Relaxed structures: F-43m AlP(110) on P63/mmc WSe2(0001)

5 cells of AlP(110) on 12 of WSe2(0001), with [1-1-1] along [11-20]; the film is strained by +4.6% and +2.5% in the plane and −1.6% along its normal. The learned potential PET-MAD placed the film on the substrate, for up to three pairs of terminations. DFT then relaxed up to 6 Å on each side of the interface, with the rest of the substrate held and the rest of the film rigid, and the same atoms of each slab alone.

The strained slab of F-43m AlP(110) alone (50 Al and 50 P atoms), relaxed in r2SCAN+rVV10:
100
Lattice="-9.8979 0 0 3.2993 -11.4292 0 0 0 30.72" pbc="T T F"
P -4.062 -10.116 6.698
P -0.763 -7.829 6.698
P -7.359 -5.545 6.697
P -4.06 -3.258 6.699
P -0.764 -0.973 6.699
Al -6.328 -10.378 7.27
Al -3.029 -8.092 7.27
Al 0.273 -5.805 7.27
Al -6.326 -3.519 7.271
Al -3.03 -1.232 7.272
Al -3.264 -11.198 8.644
Al 0.035 -8.912 8.645
Al -6.563 -6.627 8.645
Al -3.264 -4.341 8.646
Al 0.034 -2.054 8.646
P -0.825 -11.167 8.71
P 2.474 -8.883 8.709
P -4.124 -6.596 8.709
P -0.825 -4.31 8.709
P -7.425 -2.024 8.709
Al -6.558 -10.06 10.63
P -4.106 -10.047 10.6
Al -3.258 -7.773 10.63
P -0.807 -7.762 10.601
P -7.405 -5.477 10.601
Al 0.041 -5.488 10.63
Al -6.559 -3.202 10.629
P -4.106 -3.191 10.601
Al -3.26 -0.917 10.63
P -0.809 -0.903 10.602
Al -3.269 -11.197 12.51
P -0.825 -11.174 12.511
Al 0.03 -8.911 12.51
P 2.474 -8.888 12.511
Al -6.569 -6.625 12.51
P -4.124 -6.603 12.511
Al -3.269 -4.34 12.51
P -0.825 -4.317 12.511
Al 0.03 -2.054 12.51
P -7.424 -2.031 12.511
Al -6.569 -10.054 14.41
P -4.124 -10.031 14.411
Al -3.269 -7.768 14.41
P -0.825 -7.745 14.411
P -7.424 -5.46 14.411
Al 0.03 -5.483 14.41
Al -6.568 -3.197 14.41
P -4.124 -3.174 14.411
Al -3.269 -0.911 14.41
P -0.825 -0.888 14.411
Al -3.269 -11.197 16.311
P -0.825 -11.174 16.311
Al 0.03 -8.911 16.311
P 2.474 -8.888 16.311
Al -6.569 -6.625 16.311
P -4.124 -6.603 16.311
Al -3.269 -4.34 16.311
P -0.825 -4.317 16.311
Al 0.03 -2.054 16.311
P -7.424 -2.031 16.311
Al -6.569 -10.054 18.211
P -4.124 -10.031 18.212
Al -3.269 -7.768 18.211
P -0.825 -7.745 18.212
P -7.424 -5.46 18.212
Al 0.03 -5.483 18.211
Al -6.568 -3.197 18.211
P -4.124 -3.174 18.212
Al -3.269 -0.911 18.211
P -0.825 -0.888 18.212
Al -3.263 -11.207 20.091
P -0.812 -11.193 20.12
Al 0.036 -8.922 20.091
P 2.488 -8.907 20.12
Al -6.563 -6.636 20.091
P -4.111 -6.621 20.12
Al -3.263 -4.35 20.091
P -0.812 -4.335 20.12
Al 0.036 -2.064 20.091
P -7.41 -2.05 20.12
P -4.129 -10.027 22.011
P -0.83 -7.741 22.011
P -7.429 -5.455 22.011
P -4.129 -3.169 22.011
P -0.83 -0.883 22.011
Al -6.569 -10.06 22.076
Al -3.27 -7.775 22.076
Al 0.029 -5.489 22.076
Al -6.569 -3.203 22.076
Al -3.27 -0.917 22.076
Al 0.267 -9.233 23.453
Al -6.332 -6.947 23.453
Al -3.032 -4.662 23.453
Al 0.267 -2.376 23.453
Al -6.332 -0.09 23.453
P -0.766 -11.257 24.023
P 2.533 -8.971 24.023
P -4.065 -6.685 24.023
P -0.766 -4.399 24.023
P -7.364 -2.113 24.023
